Relaxed structures from a DFT study of the reaction O-H* + ZnMe2 → O-ZnMe* + CH4 (first ligand exchange) on hydroxylated bixbyite In2O3(111), with 3.4 bridging OH per nm²

They can include metastable forms and reference structures, such as a clean host or a free molecule. Learned potentials proposed many of the starting structures, and made any amorphous part.

A slab (C2H18In48O78Zn), relaxed in r2SCAN+rVV10 with the first 49 atoms held:
147
Lattice="14.3236 0 0 -7.1618 12.4046 0 0 0 27.5" pbc="T T F"
H 4.276 0.312 6.001
H 11.913 3.546 6
H 5.291 8.563 6
H 0.086 6.326 6.257
H -1.729 9.163 6.256
H 1.632 9.319 6.257
O 4.125 0.157 6.938
O 12.12 3.493 6.937
O 5.232 8.755 6.94
O -0.043 6.332 7.211
O 1.694 9.202 7.21
O -1.659 9.272 7.21
O 3.449 5.996 7.621
O -3.697 6.417 7.621
O 0.241 12.394 7.621
O 8.838 3.029 7.812
O 5.363 3.233 7.812
O 7.277 6.14 7.812
O 10.528 0.131 7.859
O 2.008 3.218 7.858
O 8.942 9.053 7.859
In -1.904 5.331 8.169
In 3.492 8.091 8.17
In -1.595 11.385 8.169
In 3.666 1.933 8.328
In 7.031 1.986 8.265
In 10.812 2.209 8.328
In 9.084 5.096 8.264
In 5.364 5.319 8.264
In 7 8.26 8.328
In -0.003 8.269 8.389
In 1.7 5.216 8.525
In -3.497 8.32 8.525
In 1.79 11.269 8.525
In 0.347 2.245 8.673
In -5.394 10.978 8.673
In 5.04 11.583 8.672
O 1.87 0.644 8.817
O 12.826 1.298 8.816
O 6.782 10.46 8.818
O -0.257 4.351 9.133
O 3.517 10.007 9.134
O -3.268 10.448 9.133
O 5.279 0.783 9.196
O 11.002 4.181 9.196
O 5.197 7.437 9.195
O -1.653 7.294 9.305
O 1.667 7.327 9.305
O -0.021 10.185 9.306
O 7.317 2.243 10.33
O 5.449 4.946 10.326
O 8.72 5.207 10.33
O 10.548 1.845 10.527
O 3.477 2.341 10.522
O 7.449 8.216 10.523
O 1.941 4.882 10.686
O -3.905 8.278 10.689
O 1.961 11.646 10.694
O 0.287 2.019 10.848
O -5.559 11.137 10.847
O 5.261 11.646 10.849
In 2.058 0.871 11.166
In 5.418 1.281 11.206
In 12.532 1.344 11.164
In 10.499 4.048 11.209
In 5.561 7.068 11.204
In 6.887 10.182 11.168
In 0.001 4.139 11.308
In -3.581 10.331 11.314
In 3.573 10.33 11.31
In 7.16 4.132 11.368
In 8.762 1.2 11.475
In 3.817 4.215 11.459
In 1.784 6.924 11.455
In 8.902 6.987 11.46
In -2.057 7.392 11.453
In 0.267 10.487 11.455
O -0.295 6.25 11.773
O 1.887 9.024 11.773
O -1.603 9.528 11.778
O 5.192 9.035 11.945
O -3.26 12.381 11.945
O -1.934 3.383 11.951
O 6.887 0.05 12.137
O 10.844 5.93 12.13
O 3.761 6.422 12.131
O 5.591 3.045 12.366
O 8.887 3.327 12.389
O 6.995 6.033 12.372
O 12.618 0.942 13.319
O 1.647 0.972 13.3
O 7.174 10.485 13.31
O 9.148 0.868 13.486
O 0.276 3.954 13.478
O 3.32 4.069 13.461
O 9.023 7.492 13.458
O -3.883 10.197 13.489
O 3.602 10.652 13.484
O 1.486 6.978 13.804
O -1.862 7.616 13.81
O 0.37 10.205 13.811
In -0.349 6.027 13.955
In 2.105 9.08 13.954
In -1.77 9.683 13.959
In -1.661 3.047 14.1
In 5.36 9.405 14.109
In -3.677 12.338 14.108
In 14.317 0 14.206
In 3.496 6.049 14.328
In 10.651 6.347 14.32
In 0.165 12.403 14.328
In 5.216 3.164 14.44
In 7.279 6.289 14.445
In 10.837 0.148 14.463
In 1.891 2.927 14.467
In 8.923 2.958 14.473
In 8.749 9.298 14.466
O 7.02 2.103 14.85
O -2.01 5.038 14.776
O 3.782 8.136 14.773
O -1.787 11.606 14.773
O 8.959 5.055 14.871
O 5.468 5.232 14.88
O 3.668 1.831 15.035
O 6.911 8.298 15.037
O 10.898 2.282 15.097
O 0.033 1.942 15.361
O -5.507 11.407 15.399
O 5.454 11.455 15.397
O 2.172 4.781 15.692
O -4.113 8.121 15.694
O 1.936 11.911 15.708
H -0.161 1.936 16.309
H 5.509 11.359 16.354
H -5.443 11.53 16.353
H 2.338 4.753 16.638
H -4.224 7.984 16.639
H 1.869 12.093 16.651
H 8.126 2.342 17.085
Zn 10.765 2.439 17.201
H 8.712 3.995 17.263
H 12.919 1.019 17.462
C 8.905 2.956 17.55
H -1.085 2.747 17.776
C 12.519 1.931 17.923
H 8.746 2.886 18.631
H 12.484 1.746 18.999

A slab (C2H18In48O78Zn), relaxed in r2SCAN+rVV10 with the first 49 atoms held:
147
Lattice="14.3236 0 0 -7.1618 12.4046 0 0 0 27.5" pbc="T T F"
H 4.276 0.312 6.001
H 11.913 3.546 6
H 5.291 8.563 6
H 0.086 6.326 6.257
H -1.729 9.163 6.256
H 1.632 9.319 6.257
O 4.125 0.157 6.938
O 12.12 3.493 6.937
O 5.232 8.755 6.94
O -0.043 6.332 7.211
O 1.694 9.202 7.21
O -1.659 9.272 7.21
O 3.449 5.996 7.621
O -3.697 6.417 7.621
O 0.241 12.394 7.621
O 8.838 3.029 7.812
O 5.363 3.233 7.812
O 7.277 6.14 7.812
O 10.528 0.131 7.859
O 2.008 3.218 7.858
O 8.942 9.053 7.859
In -1.904 5.331 8.169
In 3.492 8.091 8.17
In -1.595 11.385 8.169
In 3.666 1.933 8.328
In 7.031 1.986 8.265
In 10.812 2.209 8.328
In 9.084 5.096 8.264
In 5.364 5.319 8.264
In 7 8.26 8.328
In -0.003 8.269 8.389
In 1.7 5.216 8.525
In -3.497 8.32 8.525
In 1.79 11.269 8.525
In 0.347 2.245 8.673
In -5.394 10.978 8.673
In 5.04 11.583 8.672
O 1.87 0.644 8.817
O 12.826 1.298 8.816
O 6.782 10.46 8.818
O -0.257 4.351 9.133
O 3.517 10.007 9.134
O -3.268 10.448 9.133
O 5.279 0.783 9.196
O 11.002 4.181 9.196
O 5.197 7.437 9.195
O -1.653 7.294 9.305
O 1.667 7.327 9.305
O -0.021 10.185 9.306
O 7.309 2.246 10.33
O 5.443 4.942 10.33
O 8.718 5.209 10.326
O 10.55 1.842 10.524
O 3.483 2.343 10.526
O 7.448 8.219 10.522
O 1.94 4.88 10.694
O -3.907 8.278 10.686
O 1.957 11.645 10.689
O 0.291 2.022 10.849
O -5.559 11.143 10.848
O 5.26 11.648 10.847
In 2.057 0.875 11.164
In 5.415 1.285 11.208
In 12.534 1.346 11.168
In 10.499 4.051 11.205
In 5.559 7.068 11.206
In 6.884 10.184 11.165
In -0.004 4.141 11.31
In -3.58 10.33 11.307
In 3.572 10.337 11.313
In 7.158 4.134 11.367
In 8.759 1.199 11.462
In 3.817 4.213 11.473
In 1.783 6.926 11.456
In 8.901 6.988 11.459
In -2.061 7.393 11.455
In 0.265 10.487 11.454
O -0.294 6.253 11.773
O 1.888 9.026 11.778
O -1.604 9.53 11.773
O -1.936 3.388 11.945
O 5.186 9.034 11.943
O -3.267 12.384 11.95
O 6.873 0.046 12.132
O 10.84 5.932 12.132
O 3.758 6.412 12.137
O 5.598 3.041 12.388
O 8.886 3.326 12.373
O 7.001 6.037 12.365
O 12.654 0.949 13.313
O 1.666 1.001 13.317
O 7.175 10.49 13.299
O 9.134 0.842 13.461
O 0.259 3.954 13.489
O 3.336 4.042 13.484
O 9.022 7.491 13.461
O -3.877 10.183 13.475
O 3.608 10.667 13.488
O 1.487 6.977 13.811
O -1.865 7.624 13.804
O 0.361 10.206 13.81
In -0.354 6.037 13.955
In 2.105 9.095 13.958
In -1.771 9.689 13.956
In -1.701 3.058 14.109
In 5.358 9.417 14.107
In -3.697 12.313 14.098
In 0.001 0.002 14.207
In 7.328 0.004 14.322
In 3.491 6.056 14.328
In 10.649 6.35 14.328
In 8.964 2.953 14.447
In 7.291 6.303 14.439
In 10.836 0.176 14.467
In 1.871 2.94 14.464
In 5.258 3.196 14.471
In 8.747 9.301 14.466
O -2.01 5.057 14.773
O 5.47 5.272 14.847
O 3.778 8.146 14.772
O -1.799 11.622 14.778
O 7.054 2.116 14.876
O 8.956 5.05 14.879
O 10.89 2.268 15.038
O 6.909 8.31 15.033
O 3.689 1.818 15.095
O 0.043 1.942 15.404
O -5.501 11.397 15.356
O 5.466 11.467 15.399
O 2.191 4.765 15.714
O -4.11 8.132 15.691
O 1.925 11.9 15.692
H -5.386 11.559 16.304
H -0.067 1.938 16.362
H 5.54 11.346 16.352
H 2.42 4.716 16.647
H -4.214 8.007 16.639
H 1.863 12.041 16.641
H 5.111 4.189 17.023
Zn 3.975 1.791 17.187
H 6.273 2.917 17.385
H 1.753 0.531 17.576
C 5.242 3.241 17.558
H -4.017 11.809 17.607
C 2.792 0.399 17.909
H 5.153 3.48 18.623
H 2.768 0.4 19.001

A slab (C2H18In48O78Zn), relaxed in r2SCAN+rVV10 with the first 49 atoms held:
147
Lattice="14.3236 0 0 -7.1618 12.4046 0 0 0 27.5" pbc="T T F"
H 4.276 0.312 6.001
H 11.913 3.546 6
H 5.291 8.563 6
H 0.086 6.326 6.257
H -1.729 9.163 6.256
H 1.632 9.319 6.257
O 4.125 0.157 6.938
O 12.12 3.493 6.937
O 5.232 8.755 6.94
O -0.043 6.332 7.211
O 1.694 9.202 7.21
O -1.659 9.272 7.21
O 3.449 5.996 7.621
O -3.697 6.417 7.621
O 0.241 12.394 7.621
O 8.838 3.029 7.812
O 5.363 3.233 7.812
O 7.277 6.14 7.812
O 10.528 0.131 7.859
O 2.008 3.218 7.858
O 8.942 9.053 7.859
In -1.904 5.331 8.169
In 3.492 8.091 8.17
In -1.595 11.385 8.169
In 3.666 1.933 8.328
In 7.031 1.986 8.265
In 10.812 2.209 8.328
In 9.084 5.096 8.264
In 5.364 5.319 8.264
In 7 8.26 8.328
In -0.003 8.269 8.389
In 1.7 5.216 8.525
In -3.497 8.32 8.525
In 1.79 11.269 8.525
In 0.347 2.245 8.673
In -5.394 10.978 8.673
In 5.04 11.583 8.672
O 1.87 0.644 8.817
O 12.826 1.298 8.816
O 6.782 10.46 8.818
O -0.257 4.351 9.133
O 3.517 10.007 9.134
O -3.268 10.448 9.133
O 5.279 0.783 9.196
O 11.002 4.181 9.196
O 5.197 7.437 9.195
O -1.653 7.294 9.305
O 1.667 7.327 9.305
O -0.021 10.185 9.306
O 7.324 2.245 10.331
O 5.454 4.942 10.328
O 8.726 5.193 10.336
O 10.546 1.834 10.542
O 3.475 2.358 10.522
O 7.456 8.207 10.52
O 1.943 4.891 10.691
O -3.905 8.274 10.688
O 1.956 11.648 10.704
O 0.293 2.024 10.843
O -5.556 11.142 10.838
O 5.257 11.643 10.846
In 2.055 0.875 11.161
In 5.39 1.317 11.186
In 12.541 1.341 11.163
In 10.502 4.035 11.209
In 5.575 7.068 11.204
In 6.89 10.182 11.155
In 0.001 4.144 11.31
In -3.582 10.335 11.306
In 3.565 10.321 11.325
In 7.165 4.124 11.369
In 8.764 1.189 11.508
In 3.816 4.235 11.466
In 1.788 6.936 11.464
In 8.909 6.979 11.463
In -2.057 7.388 11.455
In 0.265 10.483 11.451
O -0.293 6.251 11.775
O 1.874 9.027 11.803
O -1.61 9.531 11.767
O -1.929 3.382 11.942
O 5.203 9.036 11.938
O -3.267 12.393 11.947
O 6.85 0.077 12.075
O 10.845 5.917 12.132
O 3.775 6.433 12.134
O 5.595 3.05 12.385
O 8.891 3.276 12.391
O 7.005 6.022 12.376
O 12.661 0.937 13.303
O 1.646 0.995 13.3
O 7.221 10.477 13.279
O 0.269 3.952 13.485
O 3.321 4.091 13.47
O 9.037 7.47 13.465
O -3.885 10.195 13.47
O 3.593 10.643 13.484
O 9.068 0.768 13.585
O 1.504 6.986 13.783
O -1.85 7.622 13.794
O 0.334 10.3 13.758
In -1.792 9.684 13.946
In -0.332 6.038 13.96
In 2.048 9.103 14.021
In -1.686 3.059 14.103
In 5.387 9.425 14.091
In -3.713 12.349 14.105
In 7.161 0.063 14.204
In -7.143 12.395 14.2
In 3.506 6.08 14.329
In 10.663 6.337 14.328
In 10.898 0.155 14.457
In 1.886 2.948 14.47
In 8.954 2.941 14.472
In 5.204 3.194 14.454
In 7.29 6.287 14.451
In 8.76 9.289 14.454
O -1.993 5.059 14.777
O 3.814 8.17 14.797
O -1.84 11.611 14.787
O 7.016 2.124 14.89
O 8.958 5.035 14.888
O 5.468 5.252 14.898
O 3.663 1.848 15.037
O 10.892 2.267 15.004
O 6.929 8.299 15.028
O 5.567 11.415 15.336
O 0.031 1.946 15.394
O -5.466 11.411 15.388
O 2.167 4.811 15.694
O -4.083 8.132 15.677
H 0.353 9.2 15.925
O 2.608 11.629 16.03
H -0.11 1.945 16.347
H 5.529 11.219 16.282
H -5.408 11.53 16.342
H 1.151 7.719 16.517
C 1.173 8.811 16.537
H 2.315 4.793 16.644
H -4.143 8.032 16.631
Zn 3.031 9.584 16.697
H 2.579 12.158 16.835
H 5.512 9.244 17.282
H 0.901 9.127 17.554
C 4.648 9.68 17.796
H 4.896 10.701 18.113
H 4.521 9.104 18.717

A slab (C2H18In48O78Zn), relaxed in r2SCAN+rVV10 with the first 49 atoms held:
147
Lattice="14.3236 0 0 -7.1618 12.4046 0 0 0 27.5" pbc="T T F"
H 4.276 0.312 6.001
H 11.913 3.546 6
H 5.291 8.563 6
H 0.086 6.326 6.257
H -1.729 9.163 6.256
H 1.632 9.319 6.257
O 4.125 0.157 6.938
O 12.12 3.493 6.937
O 5.232 8.755 6.94
O -0.043 6.332 7.211
O 1.694 9.202 7.21
O -1.659 9.272 7.21
O 3.449 5.996 7.622
O -3.696 6.416 7.621
O 0.241 12.394 7.621
O 8.838 3.029 7.812
O 5.363 3.233 7.812
O 7.277 6.14 7.812
O 10.528 0.13 7.859
O 2.008 3.218 7.858
O 8.942 9.052 7.859
In -1.904 5.331 8.169
In 3.492 8.091 8.17
In -1.595 11.385 8.169
In 3.666 1.933 8.328
In 7.031 1.986 8.265
In 10.812 2.209 8.328
In 9.084 5.096 8.264
In 5.364 5.319 8.264
In 7 8.26 8.328
In -0.003 8.269 8.389
In 1.7 5.216 8.525
In -3.497 8.32 8.525
In 1.79 11.269 8.525
In 0.347 2.245 8.673
In -5.394 10.978 8.673
In 5.04 11.583 8.672
O 1.87 0.644 8.817
O 12.826 1.298 8.816
O 6.782 10.46 8.818
O -0.257 4.351 9.133
O 3.517 10.007 9.134
O -3.268 10.448 9.133
O 5.279 0.783 9.196
O 11.002 4.181 9.196
O 5.198 7.437 9.195
O -1.653 7.294 9.305
O 1.667 7.327 9.305
O -0.021 10.185 9.306
O 7.314 2.25 10.326
O 5.45 4.948 10.328
O 8.72 5.211 10.328
O 10.55 1.842 10.525
O 3.479 2.343 10.522
O 7.448 8.217 10.526
O 1.946 4.885 10.69
O -3.909 8.278 10.688
O 1.957 11.644 10.691
O 0.291 2.022 10.848
O -5.56 11.14 10.845
O 5.255 11.643 10.85
In 2.056 0.873 11.168
In 5.413 1.286 11.204
In 12.535 1.344 11.169
In 10.503 4.048 11.206
In 5.57 7.071 11.204
In 6.886 10.186 11.162
In 0.001 4.14 11.314
In -3.583 10.333 11.311
In 3.564 10.33 11.317
In 7.163 4.133 11.365
In 8.758 1.198 11.464
In 3.822 4.215 11.457
In 1.789 6.927 11.453
In 8.905 6.986 11.464
In -2.058 7.392 11.455
In 0.259 10.493 11.456
O -0.292 6.25 11.776
O 1.887 9.022 11.78
O -1.614 9.53 11.769
O -1.933 3.385 11.947
O -3.266 12.386 11.947
O 5.191 9.036 11.952
O 6.874 0.061 12.126
O 10.843 5.93 12.132
O 3.774 6.429 12.142
O 5.599 3.045 12.374
O 8.889 3.325 12.376
O 6.998 6.031 12.375
O 12.646 0.936 13.309
O 1.651 0.979 13.313
O 7.192 10.488 13.3
O 9.134 0.838 13.466
O 0.269 3.948 13.491
O 3.322 4.059 13.456
O 9.027 7.485 13.466
O -3.884 10.202 13.487
O 3.586 10.633 13.504
O 1.514 6.971 13.778
O -1.855 7.623 13.801
O 0.346 10.226 13.762
In -0.339 6.036 13.958
In 2.062 9.084 13.971
In -1.778 9.688 13.954
In -1.694 3.054 14.109
In 5.377 9.437 14.095
In -3.674 12.344 14.111
In -0.001 0.001 14.213
In 7.325 0.005 14.322
In 3.498 6.031 14.311
In 10.657 6.345 14.329
In 8.966 2.949 14.45
In 5.236 3.159 14.448
In 7.287 6.285 14.447
In 10.837 0.168 14.467
In 1.89 2.926 14.463
In 8.753 9.297 14.463
O -2 5.057 14.774
O 3.796 8.147 14.835
O -1.789 11.613 14.778
O 7.053 2.118 14.887
O 8.959 5.046 14.888
O 5.463 5.236 14.887
O 3.676 1.838 15.043
O 10.893 2.264 15.037
O 6.906 8.3 15.024
O 0.028 1.941 15.401
O -5.503 11.402 15.402
O 5.465 11.459 15.375
O 2.177 4.789 15.693
O -4.107 8.128 15.689
O 1.937 11.876 15.689
H 0.598 9.063 16.065
H 5.489 11.239 16.315
H -0.114 1.941 16.354
H -5.444 11.51 16.358
H 1.065 7.408 16.504
H 2.358 4.754 16.637
H -4.176 8.017 16.641
H 1.875 11.994 16.641
C 1.254 8.466 16.711
Zn 3.202 8.836 16.77
H 5.709 9.251 17.179
H 0.899 8.681 17.725
C 4.787 9.43 17.741
H 4.727 10.485 18.037
H 4.877 8.868 18.676

A slab (CH14In48O78Zn), relaxed in r2SCAN+rVV10 with the first 49 atoms held:
142
Lattice="14.3236 0 0 -7.1618 12.4046 0 0 0 27.5" pbc="T T F"
H 4.276 0.312 6.001
H 11.913 3.546 6
H 5.291 8.563 6
H 0.086 6.326 6.257
H -1.729 9.163 6.256
H 1.632 9.319 6.257
O 4.125 0.157 6.938
O 12.12 3.493 6.937
O 5.232 8.755 6.94
O -0.043 6.332 7.211
O 1.694 9.202 7.21
O -1.659 9.272 7.21
O 3.449 5.996 7.621
O -3.697 6.417 7.621
O 0.241 12.394 7.621
O 8.838 3.029 7.812
O 5.363 3.233 7.812
O 7.277 6.14 7.812
O 10.528 0.131 7.859
O 2.008 3.218 7.858
O 8.942 9.053 7.859
In -1.904 5.331 8.169
In 3.492 8.091 8.17
In -1.595 11.385 8.169
In 3.666 1.933 8.328
In 7.031 1.986 8.265
In 10.812 2.209 8.328
In 9.084 5.096 8.264
In 5.364 5.319 8.264
In 7 8.26 8.328
In -0.003 8.269 8.389
In 1.7 5.216 8.525
In -3.497 8.32 8.525
In 1.79 11.269 8.525
In 0.347 2.245 8.673
In -5.394 10.978 8.673
In 5.04 11.583 8.672
O 1.87 0.644 8.817
O 12.826 1.298 8.816
O 6.782 10.46 8.818
O -0.257 4.351 9.133
O 3.517 10.007 9.134
O -3.268 10.448 9.133
O 5.279 0.783 9.196
O 11.002 4.181 9.196
O 5.197 7.437 9.195
O -1.653 7.294 9.305
O 1.667 7.327 9.305
O -0.021 10.185 9.306
O 7.324 2.226 10.34
O 5.448 4.941 10.328
O 8.724 5.185 10.338
O 10.543 1.833 10.549
O 3.47 2.351 10.526
O 7.452 8.203 10.521
O 1.942 4.89 10.685
O -3.9 8.275 10.693
O 1.952 11.654 10.704
O 0.299 2.03 10.839
O -5.55 11.139 10.833
O 5.263 11.647 10.842
In 2.047 0.869 11.174
In 5.385 1.309 11.187
In 12.552 1.352 11.151
In 10.498 4.033 11.21
In 5.567 7.079 11.213
In 6.895 10.179 11.166
In 0.002 4.149 11.305
In -3.578 10.335 11.313
In 3.576 10.331 11.313
In 7.159 4.117 11.366
In 0.264 10.48 11.44
In 8.771 1.182 11.533
In 3.812 4.232 11.463
In 1.782 6.933 11.453
In 8.906 6.976 11.462
In -2.06 7.387 11.459
O -0.29 6.26 11.773
O 1.857 9.033 11.777
O -1.594 9.538 11.79
O -1.925 3.402 11.925
O 5.197 9.045 11.958
O -3.271 12.392 11.956
O 6.849 0.051 12.084
O 10.842 5.916 12.132
O 3.76 6.436 12.128
O 5.595 3.039 12.385
O 8.885 3.258 12.393
O 6.997 6.017 12.371
O 1.617 0.971 13.316
O 12.683 0.973 13.272
O 7.256 10.456 13.267
O 0.272 3.964 13.475
O 3.311 4.09 13.464
O 9.031 7.463 13.464
O -3.877 10.183 13.476
O 3.554 10.675 13.451
O 9.054 0.741 13.643
O 1.488 7.007 13.806
O -1.86 7.62 13.795
O 0.361 10.266 13.903
In -0.336 6.041 13.959
In 2.105 9.111 13.95
In -1.79 9.676 13.97
In -1.675 3.075 14.089
In 5.381 9.47 14.139
In -3.744 12.337 14.114
In 7.117 0.075 14.2
In 7.141 12.359 14.24
In 3.494 6.085 14.329
In 10.654 6.334 14.33
In 10.96 0.179 14.416
In 7.276 6.29 14.446
In 1.874 2.935 14.464
In 8.945 2.949 14.478
In 5.187 3.198 14.452
In 8.752 9.282 14.453
O -1.992 5.069 14.781
O 3.787 8.173 14.773
O -1.859 11.611 14.786
O 7.003 2.13 14.898
O 8.944 5.038 14.889
O 5.453 5.254 14.891
O 3.655 1.844 15.029
O 10.892 2.302 14.955
O 6.918 8.289 15.03
O 5.545 11.383 15.298
O 0.012 1.957 15.392
O -5.462 11.394 15.4
O 2.157 4.8 15.683
O -4.082 8.128 15.682
H -0.128 1.97 16.346
O 3.111 11.868 16.339
H -5.43 11.498 16.357
H 2.298 4.787 16.633
H -4.206 7.995 16.627
H 9.784 0.09 16.881
Zn 4.858 11.277 17.084
H 6.093 10.026 18.894
C 5.435 10.896 18.879
H 5.985 11.74 19.301
H 4.584 10.696 19.532

A slab (CH14In48O78Zn), relaxed in r2SCAN+rVV10 with the first 49 atoms held:
142
Lattice="14.3236 0 0 -7.1618 12.4046 0 0 0 27.5" pbc="T T F"
H 4.276 0.312 6.001
H 11.913 3.546 6
H 5.291 8.563 6
H 0.086 6.326 6.257
H -1.729 9.163 6.256
H 1.632 9.319 6.257
O 4.125 0.157 6.938
O 12.12 3.493 6.937
O 5.232 8.755 6.94
O -0.043 6.332 7.211
O 1.694 9.202 7.21
O -1.659 9.272 7.21
O 3.449 5.996 7.622
O -3.696 6.416 7.621
O 0.241 12.394 7.621
O 8.838 3.029 7.812
O 5.363 3.233 7.812
O 7.277 6.14 7.812
O 10.528 0.13 7.859
O 2.008 3.218 7.858
O 8.942 9.052 7.859
In -1.904 5.331 8.169
In 3.492 8.091 8.17
In -1.595 11.385 8.169
In 3.666 1.933 8.328
In 7.031 1.986 8.265
In 10.812 2.209 8.328
In 9.084 5.096 8.264
In 5.364 5.319 8.264
In 7 8.26 8.328
In -0.003 8.269 8.389
In 1.7 5.216 8.525
In -3.497 8.32 8.525
In 1.79 11.269 8.525
In 0.347 2.245 8.673
In -5.394 10.978 8.673
In 5.04 11.583 8.672
O 1.87 0.644 8.817
O 12.826 1.298 8.816
O 6.782 10.46 8.818
O -0.257 4.351 9.133
O 3.517 10.007 9.134
O -3.268 10.448 9.133
O 5.279 0.783 9.196
O 11.002 4.181 9.196
O 5.198 7.437 9.195
O -1.653 7.294 9.305
O 1.667 7.327 9.305
O -0.021 10.185 9.306
O 7.324 2.227 10.34
O 5.448 4.94 10.329
O 8.723 5.185 10.339
O 10.542 1.832 10.549
O 3.472 2.351 10.526
O 7.454 8.204 10.52
O 1.941 4.891 10.686
O -3.901 8.275 10.693
O 1.953 11.653 10.705
O 0.3 2.032 10.838
O -5.55 11.14 10.833
O 5.264 11.648 10.842
In 2.047 0.869 11.174
In 5.385 1.31 11.187
In 12.55 1.352 11.15
In 10.496 4.033 11.209
In 5.567 7.078 11.212
In 6.895 10.178 11.166
In 0.002 4.149 11.305
In -3.58 10.335 11.313
In 3.578 10.331 11.312
In 7.158 4.117 11.367
In 0.266 10.48 11.438
In 8.77 1.182 11.534
In 3.812 4.231 11.465
In 1.781 6.933 11.455
In 8.905 6.977 11.463
In -2.061 7.388 11.46
O -0.29 6.26 11.773
O 1.859 9.034 11.777
O -1.592 9.539 11.787
O -1.926 3.402 11.922
O 5.197 9.044 11.957
O -3.269 12.392 11.955
O 6.851 0.053 12.084
O 10.838 5.916 12.131
O 3.759 6.435 12.127
O 5.594 3.04 12.387
O 8.884 3.257 12.394
O 6.996 6.016 12.373
O 1.618 0.97 13.313
O 12.684 0.977 13.271
O 7.255 10.457 13.267
O 0.271 3.964 13.476
O 3.31 4.089 13.464
O 9.029 7.466 13.464
O -3.877 10.182 13.473
O 3.558 10.675 13.451
O 9.054 0.74 13.647
O 1.487 7.006 13.804
O -1.862 7.62 13.792
O 0.362 10.266 13.904
In -0.338 6.042 13.958
In 2.106 9.11 13.95
In -1.786 9.678 13.967
In -1.676 3.076 14.086
In 5.381 9.473 14.139
In -3.743 12.337 14.113
In 7.116 0.078 14.2
In 7.142 12.36 14.237
In 3.493 6.084 14.331
In 10.652 6.336 14.33
In 10.961 0.18 14.42
In 7.273 6.293 14.448
In 1.873 2.935 14.465
In 8.945 2.949 14.48
In 5.184 3.198 14.454
In 8.752 9.284 14.454
O -1.994 5.069 14.779
O 3.788 8.171 14.769
O -1.859 11.613 14.786
O 7.002 2.132 14.897
O 8.942 5.039 14.89
O 5.452 5.253 14.892
O 3.653 1.842 15.03
O 10.893 2.302 14.957
O 6.918 8.292 15.032
O 5.547 11.388 15.298
O 0.018 1.958 15.395
O -5.458 11.393 15.398
O 2.163 4.801 15.684
O -4.085 8.126 15.683
H -0.116 1.97 16.349
O 3.119 11.859 16.345
H -5.423 11.496 16.355
H 2.294 4.796 16.636
H -4.199 7.998 16.629
H 9.769 0.056 16.891
Zn 4.874 11.302 17.09
H 6.067 10.031 18.911
C 5.487 10.955 18.881
H 6.129 11.763 19.241
H 4.652 10.858 19.575
